Relaxed point defects in SrCrO4 (I41/a)

Each is one defect in a periodic cell, named by the atoms that it adds and removes. Nearby atoms may have rearranged, and its site needn't be the most stable one. Unless it was free, the lattice is the bulk crystal's, which may come from another functional.

One Sr vacancy (Cr28O112Sr27, charge -2), relaxed in r2SCAN:
167
Lattice="0 -5.1891 -12.3257 -2.5945 12.9726 -6.1629 12.9726 -2.5945 6.1629" pbc="T T T"
O 0.573 5.129 -16.087
O -0.478 7.577 -15.944
O 3.164 5.247 -14.78
Sr 0.013 3.877 -13.872
Sr 5.189 3.87 -13.853
Cr 2.594 6.484 -13.855
Sr 0.022 -1.425 -13.789
O 1.343 0.741 -12.971
O 6.46 5.914 -12.999
O 3.839 1.843 -12.932
O 1.352 5.908 -12.94
O -1.319 7 -12.895
O 3.83 7.048 -12.927
O 1.504 -1.783 -11.778
O 8.884 4.362 -11.786
O 1.342 3.303 -11.691
O -1.336 4.435 -11.692
O 3.803 4.462 -11.716
O 1.328 8.533 -11.732
O -1.357 9.636 -11.688
O 3.957 -0.747 -11.639
O 6.431 3.324 -11.646
Sr 5.135 -3.892 -10.794
Cr 2.654 -1.289 -10.767
Sr -0.005 1.236 -10.779
Sr 5.203 1.286 -10.761
Sr 10.394 1.337 -10.775
Cr 2.583 3.885 -10.781
Cr 7.734 3.868 -10.774
Sr 0.004 6.489 -10.787
Sr 5.236 6.466 -10.796
O 8.38 -2.569 -9.862
O 7.232 -0.093 -9.861
O 2.057 -0.035 -9.863
O 8.327 2.61 -9.872
O 3.172 2.655 -9.86
O 2.015 5.127 -9.859
O 3.138 7.819 -9.901
O 3.163 -2.557 -9.836
O 7.223 5.132 -9.841
O 9.833 -0.097 -8.654
O 4.635 -5.238 -8.601
O 10.966 -2.582 -8.607
O 5.771 -2.544 -8.634
O 4.639 -0.056 -8.613
O -0.555 0.012 -8.574
O 5.754 2.628 -8.593
O 10.936 2.57 -8.568
O 0.583 2.665 -8.645
O -0.556 5.148 -8.623
O 4.61 5.112 -8.633
O 0.561 7.842 -8.639
O 5.714 7.806 -8.605
O -0.572 10.329 -8.6
O 0.52 -2.474 -8.536
O 9.853 5.053 -8.538
Sr 2.483 -3.908 -7.77
Sr 7.894 6.488 -7.767
Sr 7.793 -3.924 -7.711
Cr 5.194 -1.313 -7.707
Cr 10.391 -1.327 -7.713
Sr 2.592 1.282 -7.706
Sr 7.822 1.281 -7.711
Cr 0.01 3.894 -7.717
Cr 5.192 3.889 -7.698
Sr 2.593 6.487 -7.717
Cr -0.003 9.076 -7.702
Cr 5.168 9.064 -7.704
Cr -0.018 -1.245 -7.64
Cr 10.396 3.829 -7.639
O 11.534 -5.974 -6.872
O 3.946 -1.877 -6.799
O 9.127 -1.872 -6.808
O 6.435 -0.748 -6.782
O 11.616 -0.742 -6.783
O 3.953 3.329 -6.769
O 1.252 4.451 -6.792
O 6.433 4.47 -6.791
O -1.229 8.49 -6.774
O 3.915 8.515 -6.786
O 1.254 9.622 -6.792
O 1.241 -0.698 -6.716
O 9.137 3.28 -6.714
O 6.41 -3.33 -5.567
O 11.629 -3.346 -5.552
O 3.962 0.733 -5.555
O 6.459 1.841 -5.563
O 3.947 5.927 -5.558
O 6.441 7.022 -5.558
O -1.252 11.103 -5.558
O 9.104 -4.447 -5.534
O 9.156 0.697 -5.522
O 1.241 1.877 -5.539
O -1.226 5.889 -5.544
O 9.131 5.93 -5.517
O 1.264 7.015 -5.523
Cr 5.171 -3.899 -4.648
Cr 10.357 -3.853 -4.626
Sr 2.597 -1.311 -4.625
Sr 7.778 -1.317 -4.64
Cr 0.004 1.3 -4.618
Cr 5.212 1.289 -4.64
Cr 10.391 1.289 -4.608
Sr 2.608 3.903 -4.629
Sr 7.78 3.883 -4.63
Cr 0.01 6.452 -4.612
Cr 5.196 6.475 -4.636
Cr 10.376 6.489 -4.596
Sr 2.605 9.075 -4.625
Sr 7.775 9.063 -4.62
Cr 0.017 11.617 -4.631
O 9.808 -2.548 -3.759
O 4.622 -2.658 -3.713
O 0.563 0.049 -3.709
O 5.772 0.047 -3.718
O 10.967 0.074 -3.666
O -0.55 2.53 -3.678
O 4.674 2.545 -3.727
O 9.819 2.541 -3.702
O 0.563 5.213 -3.684
O 5.741 5.226 -3.714
O 10.939 5.243 -3.678
O -0.561 7.69 -3.695
O 4.644 7.722 -3.715
O 9.823 7.732 -3.674
O 5.718 10.418 -3.725
O 10.844 -5.003 -3.61
O 7.213 -2.666 -2.471
O 8.347 0.047 -2.474
O 3.208 0.054 -2.54
O 7.231 2.534 -2.451
O 2.106 2.578 -2.52
O 3.174 5.249 -2.465
O 8.336 5.211 -2.467
O 2.059 7.738 -2.463
O 7.215 7.701 -2.465
Sr 10.365 -1.32 -1.552
Cr 2.667 1.314 -1.615
Sr 5.172 -1.293 -1.548
Cr 7.797 1.285 -1.541
Sr 5.196 3.897 -1.524
Sr 10.381 3.884 -1.534
Cr 2.601 6.484 -1.543
Cr 7.796 6.466 -1.546
Sr 10.371 9.192 -1.469
O 1.434 0.78 -0.72
O 3.926 1.847 -0.681
O 9.055 7.021 -0.652
O 11.69 -4.406 -0.572
O 9.004 -3.349 -0.62
O 6.564 0.716 -0.618
O 11.741 0.724 -0.641
O 9.05 1.84 -0.628
O 6.565 5.913 -0.605
O 6.535 -1.866 0.588
O 11.714 -1.831 0.636
O 3.855 -0.754 0.618
O 9.019 -0.745 0.608
O 6.595 3.291 0.609
O 9.061 4.443 0.635
Cr 7.768 -1.303 1.521
Sr 10.399 1.267 1.542
Cr 7.817 3.864 1.545
O 7.191 -0.063 2.434
O 9.76 -0.086 3.62
O 10.886 -2.599 3.658
Cr 10.312 -1.333 4.555
